Relaxed structures from a DFT study of the reaction SiH3CH3(g) → SiH2CH3* + H* (dissociative adsorption) at the two atoms of one dimer (bare Si and bare Si) on clean Si(001)-2×1, with one Ge atom in the nearest like top site that isn't bonded to the site

They can include metastable forms and reference structures, such as a clean host or a free molecule. Learned potentials proposed many of the starting structures, and made any amorphous part.

A slab (CGeH38Si112), relaxed in r2SCAN+rVV10 with the first 64 atoms held:
152
Lattice="15.3748 0 0 0 15.3748 0 0 0 27.5" pbc="T T F"
H 1.922 0.789 6
H 5.766 0.789 6
H 9.609 0.789 6
H 13.453 0.789 6
H 1.922 3.055 6
H 5.766 3.055 6
H 9.609 3.055 6
H 13.453 3.055 6
H 1.922 4.633 6
H 5.766 4.633 6
H 9.609 4.633 6
H 13.453 4.633 6
H 1.922 6.899 6
H 5.766 6.899 6
H 9.609 6.899 6
H 13.453 6.899 6
H 1.922 8.476 6
H 5.766 8.476 6
H 9.609 8.476 6
H 13.453 8.476 6
H 1.922 10.742 6
H 5.766 10.742 6
H 9.609 10.742 6
H 13.453 10.742 6
H 1.922 12.32 6
H 5.766 12.32 6
H 9.609 12.32 6
H 13.453 12.32 6
H 1.922 14.586 6
H 5.766 14.586 6
H 9.609 14.586 6
H 13.453 14.586 6
Si 1.922 1.922 6.968
Si 5.766 1.922 6.968
Si 9.609 1.922 6.968
Si 13.453 1.922 6.968
Si 1.922 5.766 6.968
Si 5.766 5.766 6.968
Si 9.609 5.766 6.968
Si 13.453 5.766 6.968
Si 1.922 9.609 6.968
Si 5.766 9.609 6.968
Si 9.609 9.609 6.968
Si 13.453 9.609 6.968
Si 1.922 13.453 6.968
Si 5.766 13.453 6.968
Si 9.609 13.453 6.968
Si 13.453 13.453 6.968
Si 0 1.922 8.327
Si 3.844 1.922 8.327
Si 7.687 1.922 8.327
Si 11.531 1.922 8.327
Si 0 5.766 8.327
Si 3.844 5.766 8.327
Si 7.687 5.766 8.327
Si 11.531 5.766 8.327
Si 0 9.609 8.327
Si 3.844 9.609 8.327
Si 7.687 9.609 8.327
Si 11.531 9.609 8.327
Si 0 13.453 8.327
Si 3.844 13.453 8.327
Si 7.687 13.453 8.327
Si 11.531 13.453 8.327
Si 3.908 -0.001 9.679
Si 7.677 0 9.686
Si 11.591 0.001 9.687
Si 15.356 0 9.686
Si 3.863 3.844 9.684
Si 7.625 3.843 9.68
Si 11.548 3.843 9.684
Si 15.311 3.843 9.681
Si 3.907 7.689 9.679
Si 7.673 7.689 9.683
Si 11.59 7.686 9.686
Si 15.356 7.688 9.686
Si 3.859 11.531 9.685
Si 7.624 11.531 9.682
Si 11.547 11.531 9.686
Si 15.309 11.531 9.683
Si 1.892 3.844 10.936
Si 9.579 3.844 10.937
Si 1.953 7.688 10.938
Si 1.889 11.53 10.94
Si 9.578 11.531 10.942
Si 1.954 15.373 10.938
Si 9.639 0.011 10.956
Si 9.635 7.683 10.95
Si 13.48 -0.001 11.146
Si 5.74 3.844 11.138
Si 13.427 3.843 11.141
Si 5.794 7.691 11.132
Si 13.479 7.688 11.145
Si 5.737 11.53 11.139
Si 13.423 11.53 11.145
Si 5.795 15.371 11.132
Si 1.93 1.922 12.263
Si 9.613 1.936 12.28
Si 1.926 5.765 12.263
Si 9.605 5.759 12.266
Si 1.923 9.609 12.269
Si 9.609 9.61 12.274
Si 1.923 13.453 12.267
Si 9.607 13.453 12.27
Si 5.779 1.914 12.535
Si 5.777 5.773 12.536
Si 5.77 9.608 12.546
Si 5.769 13.452 12.545
Si 13.453 1.923 12.553
Si 13.451 5.763 12.551
Si 13.451 9.61 12.556
Si 13.452 13.45 12.556
Si 3.755 1.807 13.788
Si 11.418 1.834 13.798
Si 0.114 2.03 13.797
Si 7.79 2.03 13.804
Si 0.11 5.662 13.797
Si 7.791 5.658 13.8
Si 3.752 5.881 13.788
Si 11.406 5.852 13.775
Si 3.743 9.5 13.8
Si 11.424 9.499 13.815
Si 0.108 9.718 13.807
Si 7.791 9.717 13.809
Si 0.109 13.344 13.807
Si 7.791 13.339 13.805
Si 3.743 13.56 13.798
Si 11.421 13.552 13.807
Si 0.997 -0.001 14.533
Si 8.669 0.001 14.511
Si 2.894 3.844 14.514
Si 0.998 7.69 14.533
Si 8.675 7.682 14.515
Si 2.867 11.53 14.537
Si 10.527 11.526 14.545
Si 10.638 3.848 14.729
Si 10.886 0.006 15.239
Si 0.676 3.848 15.24
Si 10.896 7.663 15.242
Si 3.222 0.002 15.255
Si 3.223 7.685 15.26
Si 0.643 11.531 15.264
Si 8.301 11.53 15.27
Ge 8.245 3.845 15.418
H 13.325 5.004 16.293
H 13.526 1.925 16.435
H 11.187 3.858 16.383
Si 12.546 4.073 17.133
C 13.285 2.398 17.388
H 12.598 1.748 17.932
H 14.211 2.496 17.958
H 12.068 4.724 18.373

A slab (CGeH38Si112), relaxed in r2SCAN+rVV10 with the first 64 atoms held:
152
Lattice="15.3748 0 0 0 15.3748 0 0 0 27.5" pbc="T T F"
H 1.922 0.789 6
H 5.766 0.789 6
H 9.609 0.789 6
H 13.453 0.789 6
H 1.922 3.055 6
H 5.766 3.055 6
H 9.609 3.055 6
H 13.453 3.055 6
H 1.922 4.633 6
H 5.766 4.633 6
H 9.609 4.633 6
H 13.453 4.633 6
H 1.922 6.899 6
H 5.766 6.899 6
H 9.609 6.899 6
H 13.453 6.899 6
H 1.922 8.476 6
H 5.766 8.476 6
H 9.609 8.476 6
H 13.453 8.476 6
H 1.922 10.742 6
H 5.766 10.742 6
H 9.609 10.742 6
H 13.453 10.742 6
H 1.922 12.32 6
H 5.766 12.32 6
H 9.609 12.32 6
H 13.453 12.32 6
H 1.922 14.586 6
H 5.766 14.586 6
H 9.609 14.586 6
H 13.453 14.586 6
Si 1.922 1.922 6.968
Si 5.766 1.922 6.968
Si 9.609 1.922 6.968
Si 13.453 1.922 6.968
Si 1.922 5.766 6.968
Si 5.766 5.766 6.968
Si 9.609 5.766 6.968
Si 13.453 5.766 6.968
Si 1.922 9.609 6.968
Si 5.766 9.609 6.968
Si 9.609 9.609 6.968
Si 13.453 9.609 6.968
Si 1.922 13.453 6.968
Si 5.766 13.453 6.968
Si 9.609 13.453 6.968
Si 13.453 13.453 6.968
Si 0 1.922 8.327
Si 3.844 1.922 8.327
Si 7.687 1.922 8.327
Si 11.531 1.922 8.327
Si 0 5.766 8.327
Si 3.844 5.766 8.327
Si 7.687 5.766 8.327
Si 11.531 5.766 8.327
Si 0 9.609 8.327
Si 3.844 9.609 8.327
Si 7.687 9.609 8.327
Si 11.531 9.609 8.327
Si 0 13.453 8.327
Si 3.844 13.453 8.327
Si 7.687 13.453 8.327
Si 11.531 13.453 8.327
Si 3.909 -0.001 9.681
Si 7.672 0.001 9.688
Si 11.59 0 9.685
Si 15.359 -0.001 9.684
Si 3.864 3.844 9.687
Si 7.624 3.845 9.685
Si 11.544 3.843 9.683
Si 15.311 3.844 9.679
Si 3.909 7.687 9.68
Si 7.674 7.685 9.688
Si 11.592 7.685 9.682
Si 15.359 7.688 9.683
Si 3.862 11.531 9.687
Si 7.625 11.531 9.684
Si 11.547 11.533 9.681
Si 15.31 11.531 9.681
Si 1.954 0 10.94
Si 1.891 3.843 10.938
Si 9.579 3.849 10.946
Si 1.954 7.688 10.937
Si 9.643 7.678 10.95
Si 1.89 11.532 10.939
Si 9.583 11.532 10.939
Si 9.638 0.008 10.953
Si 5.792 -0.001 11.143
Si 5.739 3.845 11.15
Si 13.423 3.843 11.131
Si 5.792 7.687 11.14
Si 13.481 7.69 11.134
Si 5.739 11.529 11.146
Si 13.422 11.532 11.136
Si 13.481 15.372 11.137
Si 1.921 1.923 12.266
Si 9.603 1.934 12.28
Si 1.918 5.766 12.263
Si 9.602 5.757 12.286
Si 1.92 9.609 12.266
Si 9.614 9.612 12.258
Si 1.92 13.453 12.268
Si 9.605 13.453 12.271
Si 13.454 1.921 12.536
Si 13.445 5.764 12.533
Si 13.441 9.612 12.54
Si 13.448 13.451 12.546
Si 5.766 1.917 12.553
Si 5.771 5.772 12.557
Si 5.772 9.605 12.553
Si 5.766 13.452 12.555
Si 3.735 1.816 13.805
Si 11.436 1.827 13.797
Si 0.1 2.028 13.795
Si 7.788 2.018 13.815
Si 0.092 5.652 13.787
Si 7.801 5.674 13.809
Si 3.732 5.875 13.8
Si 11.436 5.88 13.806
Si 3.736 9.506 13.8
Si 11.422 9.489 13.8
Si 0.093 9.721 13.79
Si 7.82 9.698 13.773
Si 0.1 13.343 13.8
Si 7.792 13.335 13.814
Si 3.735 13.564 13.806
Si 11.423 13.555 13.802
Si 0.978 -0.001 14.536
Si 2.843 3.845 14.533
Si 10.577 3.855 14.548
Si 0.955 7.686 14.518
Si 2.847 11.534 14.534
Si 10.543 11.518 14.528
Si 8.683 15.367 14.526
Si 8.618 7.689 14.697
Si 10.906 0.005 15.248
Si 3.173 7.692 15.244
Si 8.319 11.505 15.246
Si 3.201 0.003 15.262
Si 0.615 3.845 15.253
Si 10.945 7.686 15.302
Si 0.622 11.527 15.257
Ge 8.29 3.844 15.391
H 5.932 8.858 16.265
H 8.059 7.707 16.37
H 5.731 5.787 16.51
Si 6.718 7.957 17.13
C 5.965 6.298 17.446
H 6.638 5.665 18.026
H 5.031 6.427 18
H 7.201 8.649 18.346

A slab (CGeH38Si112), relaxed in r2SCAN+rVV10 with the first 64 atoms held:
152
Lattice="15.3748 0 0 0 15.3748 0 0 0 27.5" pbc="T T F"
H 1.922 0.789 6
H 5.766 0.789 6
H 9.609 0.789 6
H 13.453 0.789 6
H 1.922 3.055 6
H 5.766 3.055 6
H 9.609 3.055 6
H 13.453 3.055 6
H 1.922 4.633 6
H 5.766 4.633 6
H 9.609 4.633 6
H 13.453 4.633 6
H 1.922 6.899 6
H 5.766 6.899 6
H 9.609 6.899 6
H 13.453 6.899 6
H 1.922 8.476 6
H 5.766 8.476 6
H 9.609 8.476 6
H 13.453 8.476 6
H 1.922 10.742 6
H 5.766 10.742 6
H 9.609 10.742 6
H 13.453 10.742 6
H 1.922 12.32 6
H 5.766 12.32 6
H 9.609 12.32 6
H 13.453 12.32 6
H 1.922 14.586 6
H 5.766 14.586 6
H 9.609 14.586 6
H 13.453 14.586 6
Si 1.922 1.922 6.968
Si 5.766 1.922 6.968
Si 9.609 1.922 6.968
Si 13.453 1.922 6.968
Si 1.922 5.766 6.968
Si 5.766 5.766 6.968
Si 9.609 5.766 6.968
Si 13.453 5.766 6.968
Si 1.922 9.609 6.968
Si 5.766 9.609 6.968
Si 9.609 9.609 6.968
Si 13.453 9.609 6.968
Si 1.922 13.453 6.968
Si 5.766 13.453 6.968
Si 9.609 13.453 6.968
Si 13.453 13.453 6.968
Si 0 1.922 8.327
Si 3.844 1.922 8.327
Si 7.687 1.922 8.327
Si 11.531 1.922 8.327
Si 0 5.766 8.327
Si 3.844 5.766 8.327
Si 7.687 5.766 8.327
Si 11.531 5.766 8.327
Si 0 9.609 8.327
Si 3.844 9.609 8.327
Si 7.687 9.609 8.327
Si 11.531 9.609 8.327
Si 0 13.453 8.327
Si 3.844 13.453 8.327
Si 7.687 13.453 8.327
Si 11.531 13.453 8.327
Si 3.907 -0.001 9.68
Si 7.672 0.001 9.687
Si 11.591 0 9.684
Si 15.358 0 9.684
Si 3.863 3.844 9.686
Si 7.626 3.845 9.684
Si 11.547 3.844 9.684
Si 15.311 3.844 9.681
Si 3.909 7.688 9.68
Si 7.676 7.685 9.688
Si 11.593 7.685 9.683
Si 15.358 7.687 9.684
Si 3.861 11.531 9.686
Si 7.625 11.531 9.683
Si 11.547 11.533 9.683
Si 15.309 11.532 9.681
Si 1.953 -0.001 10.939
Si 9.639 0.005 10.95
Si 1.891 3.844 10.939
Si 9.582 3.847 10.944
Si 1.955 7.688 10.938
Si 1.889 11.532 10.939
Si 9.581 11.53 10.941
Si 9.643 7.677 10.952
Si 13.481 -0.001 11.138
Si 5.739 3.844 11.145
Si 13.425 3.847 11.137
Si 5.793 7.687 11.138
Si 13.481 7.69 11.138
Si 5.737 11.531 11.142
Si 13.423 11.531 11.138
Si 5.791 15.371 11.139
Si 1.92 1.922 12.266
Si 9.605 1.931 12.274
Si 1.922 5.766 12.266
Si 9.604 5.752 12.286
Si 1.92 9.61 12.265
Si 9.611 9.61 12.262
Si 1.919 13.453 12.267
Si 9.606 13.453 12.271
Si 5.763 1.915 12.546
Si 13.453 1.924 12.539
Si 13.446 5.768 12.545
Si 5.769 9.608 12.547
Si 13.444 9.611 12.545
Si 13.448 13.453 12.547
Si 5.772 5.77 12.552
Si 5.765 13.453 12.554
Si 3.735 1.814 13.802
Si 11.432 1.832 13.797
Si 0.101 2.03 13.797
Si 7.784 2.01 13.801
Si 0.101 5.659 13.796
Si 7.8 5.669 13.801
Si 3.741 5.876 13.8
Si 11.431 5.886 13.816
Si 3.739 9.509 13.797
Si 11.421 9.495 13.803
Si 0.099 9.718 13.796
Si 7.811 9.705 13.775
Si 0.1 13.344 13.8
Si 7.791 13.334 13.812
Si 3.734 13.565 13.805
Si 11.423 13.56 13.804
Si 0.976 0 14.536
Si 2.852 3.846 14.53
Si 0.977 7.689 14.532
Si 2.847 11.535 14.533
Si 10.54 11.525 14.528
Si 8.684 15.365 14.523
Si 10.567 3.859 14.55
Si 8.603 7.689 14.692
Si 3.204 7.694 15.249
Si 8.316 11.509 15.248
Si 3.2 0.003 15.261
Si 10.907 0.01 15.251
Si 0.627 3.846 15.254
Si 10.925 7.698 15.304
Si 0.623 11.529 15.258
Ge 8.274 3.829 15.38
H 7.748 7.876 16.213
H 5.933 5.616 16.921
H 8.892 6.172 17.53
Si 7.76 7.116 17.578
C 6.094 6.328 17.733
H 5.294 7.068 17.71
H 8.02 8.231 18.515
H 6.039 5.78 18.677
